Relaxed structures: P63/mmc Ti2AlN(10-10) on P42/mnm SnO2(101)

2 cells of Ti2AlN(10-10) on 3 of SnO2(101), with [1-210] along [10-1]; the film is strained by +4.8% and −3.7% in the plane and −0.5% along its normal. The learned potential PET-MAD placed the film on the substrate, for up to three pairs of terminations. DFT then relaxed up to 6 Å on each side of the interface, with the rest of the substrate held and the rest of the film rigid, and the same atoms of each slab alone.

The interface (20 Al, 20 N, 84 O, 42 Sn and 40 Ti atoms), relaxed in r2SCAN+rVV10:
206
Lattice="0 5.7317 0 -14.2559 0 0 0 0 46.08" pbc="T T F"
O -13.379 0.989 6.794
O -8.627 0.989 6.794
O -3.876 0.989 6.794
O -12.761 3.851 6.793
O -8.009 3.851 6.793
O -3.257 3.851 6.793
Sn -12.061 2.227 7.667
Sn -7.309 2.227 7.667
Sn -2.557 2.227 7.667
Sn -14.074 5.092 7.667
Sn -9.322 5.092 7.667
Sn -4.57 5.092 7.667
O -10.97 0.513 8.365
O -6.218 0.513 8.365
O -1.466 0.513 8.365
O -10.415 3.379 8.367
O -5.663 3.379 8.367
O -0.911 3.379 8.367
O -12.801 2.027 9.548
O -8.049 2.027 9.548
O -3.297 2.027 9.548
O -13.335 4.892 9.549
O -8.584 4.892 9.549
O -3.832 4.892 9.549
Sn -11.848 0.357 10.274
Sn -7.097 0.357 10.274
Sn -2.345 0.357 10.274
Sn -9.536 3.222 10.274
Sn -4.784 3.222 10.274
Sn -0.032 3.222 10.274
O -10.431 1.568 11.095
O -5.679 1.568 11.095
O -0.927 1.568 11.095
O -10.956 4.433 11.093
O -6.204 4.433 11.093
O -1.452 4.433 11.093
O -12.803 0.232 12.122
O -8.052 0.232 12.122
O -3.299 0.232 12.122
O -13.332 3.098 12.122
O -8.58 3.098 12.122
O -3.828 3.098 12.122
Sn -9.504 1.436 12.934
Sn -4.752 1.436 12.934
Sn 0 1.436 12.934
Sn -11.88 4.302 12.934
Sn -7.128 4.302 12.934
Sn -2.376 4.302 12.934
O -10.956 2.64 13.746
O -6.204 2.64 13.746
O -1.452 2.64 13.746
O -10.427 5.506 13.746
O -5.676 5.506 13.746
O -0.923 5.506 13.746
O -13.332 1.306 14.779
O -8.58 1.306 14.779
O -3.828 1.306 14.779
O -12.803 4.172 14.779
O -8.052 4.172 14.779
O -3.299 4.172 14.779
Sn -11.88 2.51 15.591
Sn -7.128 2.51 15.591
Sn -2.376 2.51 15.591
Sn -9.504 5.376 15.591
Sn -4.752 5.376 15.591
Sn 0 5.376 15.591
O -10.956 0.848 16.404
O -6.204 0.848 16.404
O -1.452 0.848 16.404
O -10.427 3.714 16.404
O -5.676 3.714 16.404
O -0.923 3.714 16.404
O -12.803 2.38 17.436
O -8.052 2.38 17.436
O -3.299 2.38 17.436
O -13.332 5.246 17.436
O -8.58 5.246 17.436
O -3.828 5.246 17.436
Sn -11.88 0.718 18.248
Sn -7.128 0.718 18.248
Sn -2.376 0.718 18.248
Sn -9.504 3.584 18.248
Sn -4.752 3.584 18.248
Sn 0 3.584 18.248
O -10.427 1.922 19.06
O -5.676 1.922 19.06
O -0.923 1.922 19.06
O -10.956 4.788 19.06
O -6.204 4.788 19.06
O -1.452 4.788 19.06
O -12.855 0.559 20.082
O -8.058 0.566 20.084
O -3.243 0.635 20.139
O -13.347 3.436 20.099
O -8.561 3.443 20.084
O -3.851 3.487 20.125
Sn -11.899 4.625 20.84
Sn -9.464 1.77 20.867
Sn -4.785 1.819 20.909
Sn -0.025 1.789 20.912
Sn -7.134 4.647 20.907
Sn -2.371 4.69 20.944
O -10.489 0.141 21.613
O -5.707 0.149 21.623
O -10.863 3.025 21.636
O -1.439 3.032 21.73
O -6.265 3.013 21.787
O -0.894 0.169 21.925
O -13.208 1.746 22.698
O -8.717 1.612 22.819
O -3.955 1.659 22.776
O -12.632 4.484 22.77
O -8.101 4.59 22.802
O -3.277 4.566 22.812
Sn -11.599 2.774 23.495
Sn -9.762 5.624 23.47
Sn -13.898 0.044 23.595
Sn -2.444 2.794 23.566
Sn -4.912 5.656 23.556
Sn -7.27 2.852 23.656
O -11.116 1.069 24.396
O -10.338 3.991 24.45
O -14.182 4.398 25.105
O -14.235 1.262 25.186
O -4.133 1.348 25.723
O -4.106 4.2 25.736
Al -2.515 1.375 26.465
Ti -0.103 2.812 26.538
Al -2.507 4.225 26.513
Ti -0.161 5.664 26.648
Ti -4.996 2.785 26.87
Ti -5.015 5.651 26.885
N -13.288 1.38 27.626
N -6.281 1.355 27.574
N -13.277 4.225 27.611
N -6.28 4.223 27.571
Ti -12.207 2.802 28.487
Ti -7.364 2.792 28.458
Ti -12.212 5.668 28.486
Ti -7.365 5.657 28.465
Al -2.668 2.79 28.758
Al -2.664 5.671 28.765
Al -9.786 1.364 29.336
Ti -5.011 1.361 29.342
Ti -0.322 1.374 29.288
Al -9.786 4.23 29.339
Ti -5.008 4.229 29.343
Ti -0.325 4.228 29.286
N -13.358 2.801 30.158
N -6.26 2.796 30.181
N -13.366 5.666 30.16
N -6.259 5.661 30.183
Ti -12.157 1.366 31.048
Ti -7.458 1.363 31.038
Ti -12.157 4.236 31.048
Ti -7.457 4.228 31.038
Al -2.68 1.368 31.136
Al -2.679 4.232 31.132
Al -9.809 2.799 31.882
Ti -5.045 2.803 31.878
Ti -0.316 2.796 31.863
Al -9.808 5.664 31.884
Ti -5.045 5.668 31.88
Ti -0.317 5.662 31.861
N -13.378 1.363 32.744
N -6.25 1.371 32.743
N -13.378 4.228 32.744
N -6.25 4.237 32.743
Ti -12.169 2.812 33.605
Ti -7.459 2.781 33.605
Al -2.685 2.806 33.585
Ti -7.459 5.647 33.605
Ti -12.169 5.678 33.605
Al -2.685 5.672 33.585
Al -9.812 1.365 34.427
Ti -5.04 1.367 34.436
Ti -0.331 1.362 34.437
Al -9.812 4.231 34.427
Ti -5.04 4.233 34.436
Ti -0.331 4.228 34.437
N -13.38 2.799 35.299
N -6.251 2.798 35.297
N -13.38 5.665 35.299
N -6.251 5.664 35.297
Ti -12.141 1.367 36.115
Ti -7.487 1.361 36.114
Ti -12.141 4.232 36.115
Ti -7.487 4.227 36.114
Al -2.683 1.376 36.181
Al -2.683 4.242 36.181
Al -9.812 2.798 36.906
Al -9.812 5.664 36.906
Ti -5.149 2.797 37.023
Ti -0.225 2.8 37.023
Ti -5.149 5.662 37.023
Ti -0.225 5.666 37.023
N -13.353 1.367 37.928
N -6.275 1.365 37.923
N -13.353 4.233 37.928
N -6.275 4.231 37.923
Ti -12.111 2.797 38.55
Ti -7.519 2.797 38.545
Ti -12.111 5.663 38.55
Ti -7.519 5.663 38.545
Al -9.817 1.365 39.301
Al -9.817 4.231 39.301

The strained slab of P63/mmc Ti2AlN(10-10) alone (20 Al, 20 N and 40 Ti atoms), relaxed in r2SCAN+rVV10:
80
Lattice="0 5.7317 0 -14.2559 0 0 0 0 26.88" pbc="T T F"
Al -2.754 1.388 6.804
Al -2.754 4.254 6.804
Ti -5.047 2.822 7.603
Ti -0.461 2.821 7.603
Ti -5.047 5.687 7.603
Ti -0.461 5.687 7.603
N -13.444 1.388 8.23
N -6.32 1.389 8.229
N -13.444 4.254 8.23
N -6.32 4.255 8.229
Ti -12.349 2.821 9.15
Ti -7.415 2.822 9.148
Ti -12.349 5.687 9.15
Ti -7.415 5.687 9.148
Al -2.754 2.821 9.252
Al -2.754 5.687 9.252
Al -9.882 1.388 10.003
Ti -5.076 1.389 10.042
Ti -0.432 1.387 10.042
Al -9.882 4.254 10.003
Ti -5.076 4.255 10.042
Ti -0.432 4.253 10.042
N -13.445 2.821 10.878
N -6.319 2.822 10.877
N -13.445 5.686 10.878
N -6.319 5.687 10.877
Ti -12.238 1.389 11.733
Ti -7.526 1.387 11.732
Al -2.754 1.389 11.74
Ti -12.238 4.255 11.733
Ti -7.526 4.253 11.732
Al -2.754 4.255 11.74
Al -9.882 2.821 12.569
Ti -5.122 2.826 12.573
Ti -0.386 2.817 12.574
Al -9.882 5.687 12.569
Ti -5.122 5.692 12.573
Ti -0.386 5.683 12.574
N -13.446 1.385 13.441
N -6.319 1.393 13.44
N -13.446 4.25 13.441
N -6.319 4.259 13.44
Ti -12.237 2.834 14.302
Ti -7.527 2.803 14.302
Al -2.753 2.828 14.282
Ti -12.237 5.699 14.302
Ti -7.527 5.669 14.302
Al -2.753 5.694 14.282
Al -9.88 1.387 15.124
Ti -5.109 1.389 15.133
Ti -0.4 1.384 15.134
Ti -0.4 4.25 15.134
Al -9.88 4.253 15.124
Ti -5.109 4.255 15.133
N -13.448 2.821 15.996
N -6.319 2.82 15.994
N -13.448 5.687 15.996
N -6.319 5.686 15.994
Ti -12.209 1.389 16.812
Ti -7.555 1.383 16.811
Ti -7.555 4.249 16.811
Ti -12.209 4.254 16.812
Al -2.751 1.398 16.878
Al -2.751 4.264 16.878
Al -9.88 2.82 17.603
Al -9.88 5.686 17.603
Ti -5.217 2.819 17.72
Ti -0.293 2.822 17.72
Ti -5.217 5.684 17.72
Ti -0.293 5.687 17.72
N -13.421 1.389 18.625
N -6.343 1.387 18.62
N -13.421 4.255 18.625
N -6.343 4.253 18.62
Ti -12.179 2.819 19.247
Ti -7.588 2.819 19.242
Ti -12.179 5.685 19.247
Ti -7.588 5.685 19.242
Al -9.886 1.387 19.998
Al -9.886 4.253 19.998
